Relaxed structures: amorphous SiO2/HfO2 with an oxide layer of 75% La and 25% Ge

Each slab has the added oxide between SiO2 below and HfO2 above. Learned potentials melted, quenched and relaxed it. DFT then relaxed only its middle, for up to 12 steps.

A slab (Ge2Hf24La6O109Si24), relaxed in r2SCAN:
165
Lattice="10.5 0 0 0 10.5 0 0 0 30" pbc="T T F"
O 8.34 2.939 5.434
O 9.342 5.638 5.674
O 2.795 9.296 5.864
O 4.373 0.968 6.022
O 0.444 3.66 6.032
O 0.24 7.899 5.998
Si 9.357 4.074 6.12
O 2.63 5.498 6.139
O 7.881 7.636 6.395
O 5.598 9.187 6.444
Si 9.432 7.019 6.541
O 2.979 3.093 6.639
O 5.832 3.13 6.563
Si 4.148 9.952 6.57
O 5.072 6.774 6.732
Si 1.552 8.604 6.737
Si 7.42 2.819 6.843
Si 1.805 4.212 6.764
Si 4.413 2.364 6.871
Si 6.339 7.835 7.009
Si 3.541 6.37 7.187
O 8.438 3.956 7.518
O 2.469 7.542 7.602
O 0.802 9.751 7.601
O 7.462 1.465 7.776
O 9.897 6.681 8.081
O 1.189 4.68 8.221
O 3.784 10.035 8.162
O 4.423 2.023 8.459
O 3.766 5.393 8.462
O 6.7 7.83 8.586
Si 0.62 0.262 8.84
O 9.77 1.144 8.826
O 1.883 1.278 8.841
Si 3.447 0.871 9.024
Si 0.252 5.694 9.082
Si 8.202 1.289 9.23
O 9.653 4.875 9.938
Si 4.464 5.235 9.926
O 5.941 5.896 10.083
Si 6.544 7.457 10.145
O 1.21 6.423 10.169
O 0.72 9.84 10.153
O 7.501 0.241 10.278
O 7.976 2.543 10.287
O 4.511 3.706 10.465
O 3.832 0.932 10.585
O 8.056 7.49 10.754
O 3.635 6.058 11.059
O 5.545 8.272 11.098
Si 7.366 1.501 11.432
Si 4.337 2.366 11.385
Si 2.143 6.566 11.472
Ge 9.209 4.604 11.646
O 2.194 8.192 11.672
Si 0.997 9.364 11.672
O 5.809 1.803 11.801
Si 8.996 7.552 12.075
O 7.552 4.68 12.216
O 10.075 8.762 12.156
O 10.228 3.367 12.265
O 9.793 6.191 12.301
La 4.221 9.69 12.383
O 1.764 10.463 12.526
O 3.345 2.512 12.582
O 8.168 1.231 12.753
O 1.937 5.893 12.906
La 5.751 5.809 13.048
O 7.924 7.797 13.299
La 1.141 2.18 13.492
O 4.865 7.955 14.027
O 5.497 10.423 14.266
Si 2.411 5.325 14.38
O 4.033 5.199 14.493
O 1.667 3.971 14.733
O 10.285 0.224 14.876
La 7.969 0.574 14.89
Si 7.879 7.464 14.89
O 6.972 6.148 15.118
Si 5.459 9.023 15.067
O 2.033 6.481 15.533
O 7.038 8.748 15.502
O 9.276 7.342 15.632
O 2.218 0.073 15.804
Si 0.613 0.085 16.249
O 4.64 9.157 16.481
O 7.568 1.834 16.647
O 4.48 1.563 16.706
Hf 0.519 7.046 16.651
Ge 3.61 0.107 16.851
O 0.304 1.413 17.101
La 4.217 5.48 17.131
O 0.363 9.191 17.111
O 10.288 5.324 17.19
La 7.827 5.482 17.317
O 6.048 4.056 17.452
Hf 6.067 2.068 17.808
O 6.542 7.354 18.32
O 3.322 4.045 18.43
O 3.391 10.125 18.507
O 6.149 0.049 18.615
O 1.135 7.085 18.597
O 3.824 7.248 18.634
O 8.944 0.043 18.803
O 8.894 3.718 18.76
Hf 10.086 1.888 18.897
O 9.166 7.119 18.875
Hf 5.222 8.746 18.923
Hf 10.491 5.257 19.27
Hf 10.394 8.986 19.274
O 0.87 3.322 19.488
O 0.852 0.452 19.6
O 6.613 2.145 19.834
O 6.774 5.367 19.991
Hf 7.567 0.174 20.22
Hf 2.754 3.792 20.272
Hf 2.664 7.085 20.271
Hf 7.683 7.146 20.264
Hf 2.623 0.026 20.372
Hf 7.716 3.714 20.419
O 1.416 8.745 20.536
O 6.561 8.841 20.48
O 1.454 5.477 20.564
O 3.481 1.866 20.714
O 3.949 8.894 20.736
O 9.01 1.858 20.767
O 9.172 5.366 20.832
O 9.075 8.912 20.799
O 3.899 5.418 20.855
O 7.91 0.138 22.448
O 7.911 3.637 22.447
O 7.912 7.136 22.447
O 2.659 0.139 22.458
O 2.659 3.637 22.457
O 2.661 7.136 22.458
O 10.437 0.132 22.649
O 10.438 3.634 22.647
O 10.439 7.134 22.645
O 5.185 0.133 22.652
O 5.185 3.632 22.652
O 5.186 7.132 22.651
Hf 4.072 1.883 22.944
Hf 9.324 1.883 22.932
Hf 4.072 5.382 22.944
Hf 9.324 5.383 22.932
Hf 4.074 8.882 22.942
Hf 9.325 8.883 22.932
Hf 1.407 0.132 24.04
Hf 6.661 0.131 24.034
Hf 1.407 3.632 24.04
Hf 6.661 3.632 24.034
Hf 1.407 7.132 24.039
Hf 6.661 7.131 24.033
O 2.702 1.886 24.416
O 7.954 1.885 24.404
O 2.701 5.383 24.415
O 7.954 5.385 24.402
O 2.702 8.885 24.414
O 7.953 8.884 24.402
O 0.261 1.883 24.46
O 5.515 1.882 24.465
O 0.26 5.384 24.461
O 5.514 5.382 24.465
O 0.26 8.881 24.462
O 5.514 8.882 24.465

A slab (Ge2Hf24La6O109Si24), relaxed in r2SCAN:
165
Lattice="10.5 0 0 0 10.5 0 0 0 29" pbc="T T F"
O 6.88 1.986 5.173
O 9.453 3.037 5.163
O 0.9 5.006 5.266
O 8.8 5.603 5.387
O 7.811 8.13 5.408
O 8.746 0.333 5.546
O 3.539 5.602 5.564
Si 8.409 1.913 5.749
O 6.226 5.941 5.666
O 4.389 0.881 5.825
Si 9.922 4.499 5.783
O 1.839 7.519 5.777
O 4.967 3.49 5.872
Si 2.026 5.938 6.03
Si 7.684 6.596 6.01
Si 5.539 1.998 6.096
O 10.185 8.838 6.096
O 2.057 10.131 6.077
Si 4.941 5.082 6.183
Si 8.664 9.329 6.157
Si 1.22 8.806 6.52
Si 3.386 0.126 6.867
O 8.416 2.32 7.32
O 10.035 4.465 7.412
O 5.978 1.661 7.642
O 1.813 5.718 7.631
O 7.998 6.759 7.624
O 3.985 9.291 7.553
O 8.048 9.364 7.677
O 4.933 5.23 7.786
O 3.024 1.074 8.11
O 1.264 8.725 8.141
O 1.68 3.224 8.209
Si 0.859 4.606 8.326
O 5.887 7.891 8.335
Si 7.259 2.281 8.435
Si 7.469 8.053 8.476
Si 4.512 8.521 8.854
Si 2.754 2.387 9.012
O 4.154 3.18 9.213
O 6.776 3.638 9.206
Si 5.208 4.39 9.153
O 3.287 7.636 9.434
O 7.619 1.124 9.47
Si 1.837 8.427 9.658
O 0.479 4.967 9.802
O 8.046 7.948 9.979
O 4.908 9.634 9.996
O 10.059 1.698 10.309
O 2.133 2.176 10.485
O 2.362 9.815 10.515
O 5.408 5.06 10.594
Si 8.607 1.144 10.721
O 0.836 7.844 10.751
Si 3.846 10.079 11.13
O 8.76 10.137 11.288
Si 0.774 2.124 11.351
Si 8.138 8.643 11.438
O 4.191 1.062 11.71
Hf 6.706 3.857 11.66
O 7.868 2.138 11.772
La 10.342 5.738 11.758
O 6.654 8.609 12.065
O 0.281 3.408 12.197
O 8.046 4.872 12.422
O 0.819 0.979 12.488
O 9.125 7.928 12.504
O 4.043 9.098 12.453
La 0.7 9.314 12.935
Si 5.524 9.056 13.148
O 5.629 3.048 13.192
Ge 4.926 1.445 13.274
O 6.008 0.082 13.539
O 1.283 6.044 13.521
La 9.381 2.372 13.873
O 9.398 10.48 14.176
O 5.735 8.056 14.372
O 3.95 1.517 14.702
Si 2.074 5.485 14.805
La 8.089 8.37 14.807
O 3.559 6.164 14.963
O 2.268 3.926 15.145
O 0.178 8.53 15.304
O 1.736 0.303 15.456
O 3.987 9.463 15.613
Si 3.318 0.394 15.801
O 10.158 2.053 15.838
La 4.893 3.966 15.857
O 9.04 6.657 15.924
Hf 10.257 0.063 16.097
O 1.238 6.163 16.099
Hf 4.473 7.569 16.087
O 5.923 6.093 16.296
Si 0 7.214 16.255
O 6.825 2.793 16.471
O 8.383 9.756 16.721
O 3.583 1.151 17.216
La 1.627 2.658 17.278
O 3.197 7.439 17.669
O 3.147 4.59 17.759
O 0.276 7.625 17.819
O 5.62 8.155 17.796
O 0.374 0.619 17.906
O 0.463 4.498 18.037
O 5.688 4.184 18.139
O 6.129 0.874 18.212
Hf 6.743 6.13 18.169
Ge 6.819 2.607 18.252
Hf 1.804 6.056 18.332
Hf 7.057 9.55 18.346
O 8.155 4.936 18.688
O 8.011 7.642 18.662
O 8.485 2.371 18.968
Hf 4.346 0.868 19.405
O 3.284 9.705 19.45
O 3.227 2.535 19.495
Hf 9.723 4.229 19.526
Hf 4.223 7.987 19.5
Hf 9.875 0.856 19.573
Hf 4.216 4.28 19.551
Hf 9.754 8.057 19.581
O 8.51 9.866 19.629
O 3.06 6.121 19.888
O 5.656 6.21 19.869
O 0.392 2.583 20.01
O 5.793 2.627 19.971
O 0.239 6.164 19.971
O 5.753 9.501 20.009
O 0.451 9.584 20.059
O 9.772 0.865 21.65
O 9.771 4.36 21.645
O 9.77 7.864 21.646
O 4.523 0.868 21.653
O 4.522 4.365 21.654
O 4.522 7.865 21.653
O 1.803 0.864 21.844
O 7.052 0.869 21.848
O 1.802 4.367 21.841
O 7.051 4.367 21.847
O 1.801 7.865 21.845
O 7.051 7.868 21.853
Hf 0.687 2.614 22.127
Hf 5.937 2.618 22.137
Hf 0.689 6.113 22.128
Hf 5.939 6.117 22.138
Hf 0.689 9.615 22.129
Hf 5.94 9.619 22.136
Hf 3.275 0.864 23.236
Hf 8.526 0.867 23.236
Hf 3.273 4.365 23.236
Hf 8.527 4.365 23.234
Hf 3.275 7.864 23.237
Hf 8.529 7.865 23.237
O 4.573 2.615 23.613
O 9.825 2.616 23.606
O 4.573 6.116 23.612
O 9.825 6.113 23.602
O 4.573 9.614 23.609
O 9.825 9.61 23.605
O 2.13 2.617 23.652
O 7.381 2.618 23.661
O 2.13 6.114 23.658
O 7.383 6.116 23.663
O 2.131 9.616 23.659
O 7.383 9.621 23.663

A slab (Ge2Hf24La6O109Si24), relaxed in r2SCAN:
165
Lattice="10.5 0 0 0 10.5 0 0 0 30" pbc="T T F"
O 8.882 0.385 5.261
O 0.942 1.291 5.354
O 3.593 0.827 5.488
O 0.524 9.231 5.483
O 6.196 0.616 5.573
O 0.556 6.672 5.715
Si 10.387 0.167 5.841
O 2.601 3.229 5.996
Si 7.65 1.052 6.106
Si 2.325 1.642 6.097
O 7.774 2.646 6.054
O 9.667 4.363 6.212
O 2.803 8.039 6.22
Si 1.197 8.036 6.336
O 5.389 7.23 6.403
Si 4.857 0.524 6.471
O 7.023 5.058 6.477
Si 8.195 3.984 6.833
O 4.294 5.002 6.808
Si 0.125 5.529 6.782
Si 5.708 5.776 7.064
Si 4.173 8.086 7.08
Si 2.924 4.26 7.211
O 4.696 9.592 7.173
O 1.544 5.079 7.441
O 10.269 0.291 7.451
O 7.701 0.554 7.658
O 2.305 1.253 7.7
O 4.858 1.587 7.729
O 9.619 6.216 7.875
O 0.794 8.129 7.933
O 8.339 3.732 8.43
O 8.791 8.791 8.355
Si 8.999 10.402 8.361
Si 3.509 1.893 8.607
O 3.242 3.494 8.616
O 3.883 7.493 8.574
Si 9.894 7.629 8.612
O 5.988 5.991 8.652
Si 5.003 6.853 9.649
O 9.185 0.489 9.824
Si 8.064 3.829 10.016
O 3.338 1.258 10.075
O 10.258 7.393 10.182
O 5.944 8.025 10.325
O 7.284 2.391 10.356
O 9.573 3.755 10.666
O 4.209 5.965 10.742
Si 8.047 1.054 10.828
O 7.223 4.93 10.756
O 6.946 10.42 11.067
O 1.139 2.465 11.224
Si 6.831 8.826 11.417
Si 2.622 1.755 11.464
O 8.348 8.302 11.617
Si 9.896 7.873 11.702
Si 10.152 2.792 11.821
La 2.342 5.057 11.762
O 9.042 1.56 12.024
O 3.513 3.003 11.951
O 0.403 9.07 12.161
O 2.311 0.448 12.384
La 5.873 4.277 12.489
O 10.162 6.565 12.668
O 6.122 8.841 12.846
Si 1.101 10.15 13.187
O 10.216 3.386 13.305
O 6.175 6.236 13.454
O 3.364 5.18 13.627
O 0.049 0.642 13.827
O 7.237 2.789 13.887
Si 5.731 7.681 13.92
O 4.113 7.876 14.063
Hf 9.127 1.937 14.41
Ge 9.782 6.551 14.445
O 1.808 9.355 14.447
O 4.647 3.195 14.604
O 7.6 0.459 14.71
O 9.323 8.232 14.701
Hf 5.834 1.588 14.851
O 4.342 0.169 15.018
Ge 3.474 9.181 14.985
Si 3.794 4.524 15.053
O 8.716 5.531 15.349
O 6.438 8.105 15.321
O 0.743 6.483 15.387
Hf 8.113 9.344 15.724
O 4.695 5.47 16.02
O 2.585 4.17 16.072
O 9.845 2.396 16.179
O 9.73 10.242 16.433
O 3.096 8.505 16.598
O 5.99 1.703 16.722
La 0.195 4.548 16.817
La 0.687 8.45 16.898
La 6.742 6.269 16.984
O 7.672 8.647 17.61
O 1.559 0.208 17.933
La 3.661 1.476 17.912
O 7.883 4.513 17.915
Hf 3.477 5.023 17.91
Hf 10.06 1.146 18.001
O 1.796 6.233 18.014
Si 3.865 8.308 18.081
O 4.842 9.584 18.056
O 8.053 1.155 18.181
O 5.011 3.766 18.162
O 4.608 6.889 18.177
O 2.17 3.297 18.35
Hf 6.756 2.849 18.413
Hf 6.659 10.26 18.646
O 10.059 3.237 18.785
O 9.831 6.543 18.776
O 10.004 9.658 18.907
O 5.649 1.331 19.314
O 2.749 8.466 19.273
Hf 8.879 4.822 19.8
Hf 8.999 8.14 19.849
O 3.116 5.076 19.992
Hf 1.455 6.46 20.036
Hf 1.38 10.058 20.027
O 2.875 1.239 20.103
O 0.301 1.262 20.079
Hf 1.332 2.999 20.123
O 7.611 6.506 20.122
O 7.43 3.353 20.21
O 7.37 9.509 20.233
O 0.406 4.838 20.54
O 0.479 8.173 20.583
O 4.948 3.075 21.41
O 5.011 6.595 21.367
O 4.957 10.02 21.375
O 8.485 4.837 21.835
O 8.514 8.197 21.844
O 8.351 1.243 21.899
Hf 4.056 1.312 21.875
O 2.473 3.113 21.888
Hf 4.05 4.831 21.887
O 2.529 6.683 21.881
O 2.47 9.894 21.868
Hf 4.095 8.299 22.03
Hf 6.95 3.05 22.195
Hf 6.949 6.553 22.195
Hf 6.95 10.05 22.198
O 6.059 1.3 22.82
O 6.061 4.801 22.813
O 6.059 8.3 22.822
O 0.035 3.041 22.852
O 0.034 6.546 22.854
O 0.033 10.044 22.863
Hf 9.471 1.298 23.568
Hf 9.473 4.799 23.555
Hf 9.472 8.299 23.564
O 3.112 1.296 23.741
O 3.114 4.8 23.74
Hf 1.785 3.046 23.788
Hf 1.786 6.547 23.79
O 3.116 8.299 23.752
Hf 1.786 10.044 23.794
O 8.257 3.048 23.915
O 8.255 6.543 23.91
O 8.255 10.044 23.921
O 0.746 1.299 24.637
O 0.746 4.794 24.628
O 0.745 8.293 24.635

A slab (Ge2Hf24La6O109Si24), relaxed in r2SCAN:
165
Lattice="10.5 0 0 0 10.5 0 0 0 29" pbc="T T F"
O 8.595 2.858 5.018
O 0.786 3.398 5.194
O 10.207 0.818 5.282
O 5.875 2.416 5.339
O 2.65 5.409 5.356
O 3.262 2.797 5.493
Si 10.053 2.413 5.62
O 3.583 8.041 5.566
O 1.741 9.798 5.558
O 4.184 0.282 5.778
Si 7.246 3.088 5.919
Si 2.167 3.931 5.897
Si 4.482 1.883 6.023
O 9.866 8.601 5.976
O 5.073 6.066 6.13
Si 0.245 10.005 6.092
O 7.181 4.684 6.202
Si 3.532 6.531 6.17
O 7.477 7.368 6.168
Si 3.209 9.513 6.154
Si 6.567 6.095 6.705
Si 8.673 8.107 7
O 10.048 2.59 7.23
O 7.49 2.323 7.328
O 2.063 4.099 7.532
O 4.572 2.184 7.613
O 2.935 6.519 7.691
O 0.291 10.341 7.683
O 3.147 9.309 7.756
O 8.343 9.506 7.795
Si 8.811 2.454 8.25
O 6.499 6.269 8.326
O 8.938 7.068 8.27
Si 2.335 5.307 8.603
Si 9.527 10.202 8.692
Si 4.592 1.451 9.074
O 5.811 0.356 9.213
O 9.008 1.136 9.162
O 8.731 3.762 9.156
Si 7.625 7.027 9.288
Si 3.059 9.507 9.338
O 3.202 0.635 9.411
O 3.667 4.971 9.529
O 6.882 8.403 9.718
O 1.378 5.324 9.948
O 1.806 8.752 10.037
O 9.788 9.322 9.976
O 4.373 8.845 10.07
Si 5.873 9.576 10.205
O 4.751 2.487 10.306
O 8.211 6.498 10.736
Si 2.849 5.098 10.93
La 9.736 4.386 11
Si 0.496 9.033 10.997
O 2.877 3.68 11.721
Si 4.024 2.504 11.755
O 3.088 6.371 11.799
O 6.014 9.763 11.783
O 0.907 10.386 11.79
O 10.088 2.486 11.928
O 10.319 7.848 11.879
O 3.378 1.067 12.106
Si 8.858 7.121 12.248
La 5.008 7.429 12.296
O 8.25 0.661 12.631
O 7.747 3.293 12.572
Si 2.081 0.368 12.804
O 5.905 5.362 12.824
Si 8.909 2.096 12.936
O 5.136 2.797 12.915
O 7.721 8.045 12.9
O 9.257 5.782 13.039
Si 6.383 3.886 13.26
O 2.539 9.512 13.557
O 1.483 1.546 13.703
Hf 7.154 9.938 13.674
O 3.996 7.353 14.402
O 9.408 2.248 14.478
O 5.155 9.761 14.452
O 6.508 3.86 14.873
Ge 3.641 8.985 14.879
O 8.719 9.526 15.035
O 7.071 0.905 15.119
Si 1.158 1.841 15.231
La 4.993 1.853 15.529
La 9.399 4.854 15.548
O 0.961 3.422 15.561
La 5.102 5.691 15.625
O 3.814 3.801 15.798
O 7.672 6.908 15.868
O 0.273 0.701 15.998
O 2.599 1.417 16.024
O 0.003 7.166 15.965
Ge 9.01 8.079 15.959
Hf 8.76 1.107 16.214
O 2.788 9.041 16.382
O 8.503 3.016 16.789
Hf 2.272 3.888 17.128
O 3.103 5.867 17.098
Hf 1.808 0.292 17.645
Hf 1.688 7.278 17.603
O 5.811 8.534 17.623
O 8.663 8.645 17.623
O 5.945 2.224 17.673
O 0.755 5.307 17.721
O 6.032 5.436 17.78
O 8.54 5.457 17.849
O 0.745 9.09 17.84
O 1.136 2.18 18.019
Hf 7.251 3.773 18.217
Hf 7.237 7.175 18.194
O 9.055 0.779 18.251
O 3.599 0.326 18.583
O 3.47 3.36 18.673
O 3.204 7.795 18.919
Hf 4.788 9.059 19.199
Hf 4.824 1.932 19.325
La 4.204 5.579 19.321
Hf 9.881 8.935 19.315
Hf 10.165 2.067 19.39
Hf 9.934 5.414 19.366
O 8.733 3.575 19.531
O 0.655 7.224 19.577
O 8.647 7.266 19.692
O 0.636 0.216 19.828
O 5.907 7.33 19.842
O 5.871 0.23 19.867
O 5.953 3.641 19.862
O 0.707 3.859 19.941
O 4.779 2 21.502
O 10.03 2.006 21.495
O 4.776 5.504 21.499
O 10.024 5.506 21.497
O 4.778 9.004 21.502
O 10.027 8.998 21.499
O 2.055 1.999 21.698
O 7.307 2 21.688
O 2.053 5.5 21.702
O 7.303 5.5 21.689
O 2.055 8.994 21.7
O 7.305 9.001 21.69
Hf 0.942 0.247 21.982
Hf 6.188 0.251 21.983
Hf 0.941 3.749 21.983
Hf 6.189 3.749 21.98
Hf 0.939 7.247 21.989
Hf 6.189 7.25 21.979
Hf 3.526 1.998 23.087
Hf 8.776 2 23.079
Hf 3.527 5.498 23.088
Hf 8.773 5.499 23.08
Hf 3.526 8.996 23.089
Hf 8.774 8.999 23.081
O 10.068 0.253 23.449
O 2.378 0.246 23.512
O 4.82 0.252 23.459
O 7.628 0.25 23.507
O 2.378 3.748 23.514
O 4.819 3.749 23.453
O 7.626 3.75 23.506
O 10.067 3.752 23.452
O 2.38 7.247 23.52
O 10.068 7.249 23.46
O 4.822 7.25 23.456
O 7.627 7.25 23.505

A slab (Ge2Hf24La6O109Si24), relaxed in r2SCAN:
165
Lattice="10.5 0 0 0 10.5 0 0 0 29" pbc="T T F"
O 2.804 2.815 5.121
O 8.186 3.61 5.103
O 4.209 0.537 5.332
O 5.684 2.677 5.269
O 0.268 4.088 5.442
O 9.304 6.249 5.359
O 7.726 0.898 5.487
O 0.856 7.983 5.544
Si 4.201 2.12 5.694
Si 7.235 2.443 5.777
Si 9.264 4.665 5.776
O 8.827 8.846 5.786
O 6.186 9.282 5.765
O 3.549 8.567 5.852
Si 1.425 3.113 6.013
Si 9.853 7.605 6.095
Si 4.667 9.713 6.153
Si 7.643 9.903 6.178
O 0.707 1.694 6.407
Si 2.077 8.446 6.528
O 1.689 9.894 7.132
O 4.124 2.274 7.3
O 8.797 4.752 7.331
O 7.365 2.613 7.399
O 1.978 3.761 7.398
Si 0.971 0.713 7.69
O 10.065 7.369 7.722
O 4.688 10.034 7.742
O 2.145 7.383 7.76
O 7.71 10.076 7.789
Si 2.926 2.761 8.267
Si 7.881 3.848 8.317
O 10.11 0.345 8.453
O 1.993 1.491 8.697
O 6.456 4.54 8.662
Si 0.854 7.152 8.725
O 4.55 6.316 9.019
Si 8.689 10.317 9.041
O 3.802 3.72 9.256
O 0.57 5.63 9.305
Si 4.679 9.856 9.34
Si 5.042 4.776 9.377
O 8.957 3.756 9.546
O 8.803 8.822 9.685
O 5.743 8.658 9.845
O 3.426 8.819 9.824
Si 4.518 7.561 10.05
O 4.661 0.792 10.078
O 0.764 8.075 10.088
O 8.29 0.81 10.249
Si 10.281 4.493 10.207
O 0.872 3.404 10.687
Si 9.88 8.6 10.846
O 5.392 4.828 10.938
O 4.154 6.946 11.535
O 10.194 10.02 11.541
Si 4.229 1.348 11.595
O 2.746 1.983 11.559
O 9.773 5.128 11.6
Si 8.83 0.52 11.824
O 2.844 4.672 11.827
Si 1.891 3.32 11.972
Si 4.289 5.337 12.007
O 9.391 7.599 11.995
O 5.203 2.453 12.229
O 4.216 0.024 12.487
La 2.473 8.908 12.465
O 7.678 10.16 12.544
O 9.375 1.765 12.625
Si 9.833 6.244 12.752
O 4.959 4.912 13.405
O 0.846 6.518 13.378
O 1.353 3.283 13.486
Si 5.631 3.375 13.528
O 7.192 3.413 13.568
O 4.097 8.338 13.866
La 5.985 9.736 13.932
O 8.967 5.764 13.995
O 1.458 9.703 14.217
La 9.214 3.118 14.403
O 4.899 2.78 14.868
Ge 1.02 6.121 15.127
O 2.693 5.717 15.362
O 8.887 9.142 15.526
O 6.751 0.904 15.658
La 2.652 3.247 15.68
Hf 0.459 9.916 15.811
O 0.271 4.718 15.949
La 7.8 6.549 15.938
O 0.596 7.577 16.015
La 3.55 7.968 16.013
O 6.085 8.289 16.003
O 9.456 1.081 16.198
O 7.32 4.131 16.241
O 1.385 1.295 16.333
Ge 8.084 10.475 16.344
Hf 6.17 2.659 16.713
O 1.88 9.275 17.193
O 4.32 2.927 17.529
O 4.467 9.746 17.822
O 9.586 6.515 17.926
O 4.423 6.913 17.859
O 7.487 9.905 17.9
O 9.626 3.099 17.978
O 7.003 6.669 17.988
Hf 0.435 1.516 18.097
Hf 0.245 4.793 18.1
O 10.184 9.927 18.077
O 1.717 3.349 18.216
Hf 5.938 8.379 18.234
Hf 0.691 8.012 18.293
O 7.017 2.123 18.425
O 1.722 6.159 18.413
O 2.032 1.079 19.268
Hf 3.45 2.819 19.346
Hf 3.345 10.013 19.417
Hf 8.282 3.108 19.539
Hf 3.413 6.582 19.491
Hf 8.711 9.816 19.542
Hf 8.24 6.451 19.554
O 2.129 8.329 19.643
O 7.267 4.742 19.776
O 7.32 8.336 19.835
O 9.546 1.243 19.896
O 4.072 4.687 19.913
O 4.501 1.207 19.993
O 9.866 4.789 19.951
O 9.872 8.181 19.955
O 4.654 8.264 20.003
O 3.354 2.975 21.631
O 8.605 2.983 21.634
O 3.36 6.481 21.63
O 8.608 6.48 21.636
O 3.358 9.987 21.635
O 8.609 9.98 21.635
O 0.633 2.981 21.831
O 5.883 2.978 21.828
O 0.635 6.479 21.825
O 5.886 6.481 21.832
O 0.635 9.98 21.833
O 5.887 9.981 21.826
Hf 4.768 1.229 22.119
Hf 10.021 1.23 22.119
Hf 4.772 4.729 22.114
Hf 10.019 4.73 22.119
Hf 4.773 8.232 22.116
Hf 10.021 8.229 22.119
Hf 2.106 2.979 23.218
Hf 7.354 2.979 23.219
Hf 2.107 6.478 23.214
Hf 7.358 6.479 23.222
Hf 2.107 9.98 23.22
Hf 7.356 9.98 23.218
O 0.958 1.23 23.646
O 3.4 1.231 23.594
O 6.207 1.229 23.645
O 8.648 1.232 23.59
O 0.96 4.732 23.644
O 3.401 4.729 23.584
O 6.209 4.73 23.643
O 8.65 4.731 23.594
O 0.96 8.227 23.645
O 3.401 8.232 23.586
O 6.21 8.233 23.647
O 8.651 8.23 23.592

A slab (Ge2Hf24La6O109Si24), relaxed in r2SCAN:
165
Lattice="10.5 0 0 0 10.5 0 0 0 29" pbc="T T F"
O 7.322 1.73 5.044
O 6.641 9.567 5.123
O 9.236 10.458 5.152
O 7.495 7.1 5.309
O 0.609 8.67 5.268
O 7.77 4.581 5.361
O 1.306 0.767 5.512
Si 7.697 0.242 5.596
O 10.034 6.24 5.575
O 4.83 7.526 5.711
O 2.22 6.694 5.769
Si 0.179 10.134 5.807
Si 6.352 8.117 5.855
O 3.028 2.708 5.982
Si 7.357 3.101 5.95
Si 8.454 5.959 5.952
O 4.219 4.967 6.072
Si 0.727 7.261 6.069
Si 3.73 6.478 6.336
O 5.844 3.1 6.567
Si 1.938 1.7 6.684
Si 4.263 3.494 6.738
O 8.655 2.882 6.879
O 7.672 0.173 7.23
O 6.643 8.289 7.438
O 0.143 10.117 7.437
O 0.671 2.4 7.485
O 8.443 6.073 7.585
O 0.541 7.594 7.67
O 2.887 0.908 7.771
O 3.634 6.554 7.933
Si 9.725 2.888 8.066
Si 7.491 9.409 8.239
O 3.903 3.24 8.331
Si 0.024 8.908 8.518
O 10.012 4.357 8.701
O 8.913 8.841 8.704
Si 3.54 1.803 8.921
Si 9.08 5.62 9.031
O 9.252 1.996 9.323
Si 4.103 6.588 9.452
O 5.351 5.546 9.563
O 6.676 9.64 9.635
O 7.861 4.973 9.932
O 4.629 8.046 9.881
O 0.756 9.256 9.882
O 9.808 6.666 9.978
O 3.745 1.376 10.356
O 2.935 6.031 10.393
Si 6.567 5.628 10.601
Si 5.941 8.602 10.681
Si 9.47 2.057 10.938
O 6.921 7.218 10.913
O 0.17 1 11.247
Si 0.615 9.918 11.383
O 10.058 3.479 11.48
O 8.063 1.736 11.625
Si 2.941 5.546 11.95
O 3.735 4.067 12.046
O 6.257 4.878 11.993
O 2.054 9.926 12.041
O 5.619 9.142 12.121
O 1.349 5.273 12.188
La 9.383 7.014 12.162
O 9.96 9.19 12.26
La 2.987 1.357 12.609
O 5.644 2.286 12.594
Si 0.4 4.064 12.742
Si 5.213 3.887 12.79
O 3.608 6.611 12.909
Si 7.225 1.796 13.045
O 1.236 2.937 13.505
O 9.857 4.936 13.664
O 7.492 0.41 13.814
O 7.708 3.038 13.945
La 4.744 8.227 14.051
O 3.91 10.485 14.181
O 5.063 4.229 14.328
O 10.093 7.483 14.466
La 9.394 10.107 14.809
O 1.148 0.407 14.875
O 6.732 6.786 14.977
Ge 10.322 5.926 15.185
Ge 2.737 0.018 15.491
La 6.932 4.265 15.591
O 1.263 5.206 15.786
La 0.96 2.834 15.931
O 3.002 8.899 16.122
O 9.052 5.263 16.24
O 3.098 1.549 16.314
O 9.416 1.621 16.264
Si 6.944 7.587 16.36
O 8.311 8.506 16.413
O 5.62 8.476 16.61
O 7.15 6.551 17.669
O 7.691 3.431 17.922
Hf 3.919 8.843 17.949
O 2.4 3.405 18.005
O 4.993 3.467 18.018
O 7.786 0.003 18.128
O 5.044 0.113 18.073
O 10.236 3.481 18.099
O 4.436 6.779 18.148
O 10.324 10.32 18.064
Hf 8.942 1.687 18.213
O 9.966 6.961 18.205
Hf 8.899 5.146 18.327
Hf 8.967 8.829 18.343
O 2.596 10.435 18.257
Hf 3.639 1.675 18.36
Hf 3.688 4.987 18.449
O 2.202 8.26 19.173
Hf 6.124 6.908 19.535
Hf 1.039 3.409 19.621
Hf 6.362 3.395 19.587
O 2.119 5.3 19.635
O 7.434 8.505 19.624
Hf 1.119 10.394 19.59
Hf 6.347 10.466 19.575
Hf 0.869 6.944 19.669
O 7.461 1.737 19.827
O 7.397 5.23 19.771
O 2.201 1.721 19.865
O 10.202 1.636 19.97
O 4.943 8.69 19.953
O 4.937 1.732 20.055
O 4.865 5.095 20.068
O 10.122 5.117 20.068
O 10.232 8.726 20.113
O 0.818 3.418 21.723
O 6.066 3.423 21.716
O 0.82 6.924 21.722
O 6.068 6.919 21.714
O 0.819 10.42 21.727
O 6.068 10.42 21.716
O 3.537 3.421 21.908
O 8.792 3.422 21.916
O 3.542 6.921 21.916
O 8.79 6.924 21.911
O 3.541 10.424 21.909
O 8.793 10.421 21.916
Hf 4.657 1.673 22.195
Hf 9.909 1.672 22.208
Hf 4.654 5.17 22.198
Hf 9.905 5.174 22.201
Hf 4.657 8.673 22.196
Hf 9.909 8.671 22.207
Hf 2.071 3.419 23.306
Hf 7.318 3.421 23.302
Hf 2.071 6.921 23.307
Hf 7.318 6.92 23.301
Hf 2.075 10.42 23.308
Hf 7.321 10.419 23.302
O 0.776 1.672 23.684
O 3.22 1.671 23.725
O 6.025 1.674 23.669
O 8.466 1.671 23.729
O 0.773 5.175 23.674
O 3.215 5.167 23.727
O 6.021 5.172 23.673
O 8.463 5.173 23.726
O 0.779 8.67 23.682
O 3.221 8.674 23.725
O 6.025 8.672 23.67
O 8.467 8.669 23.729
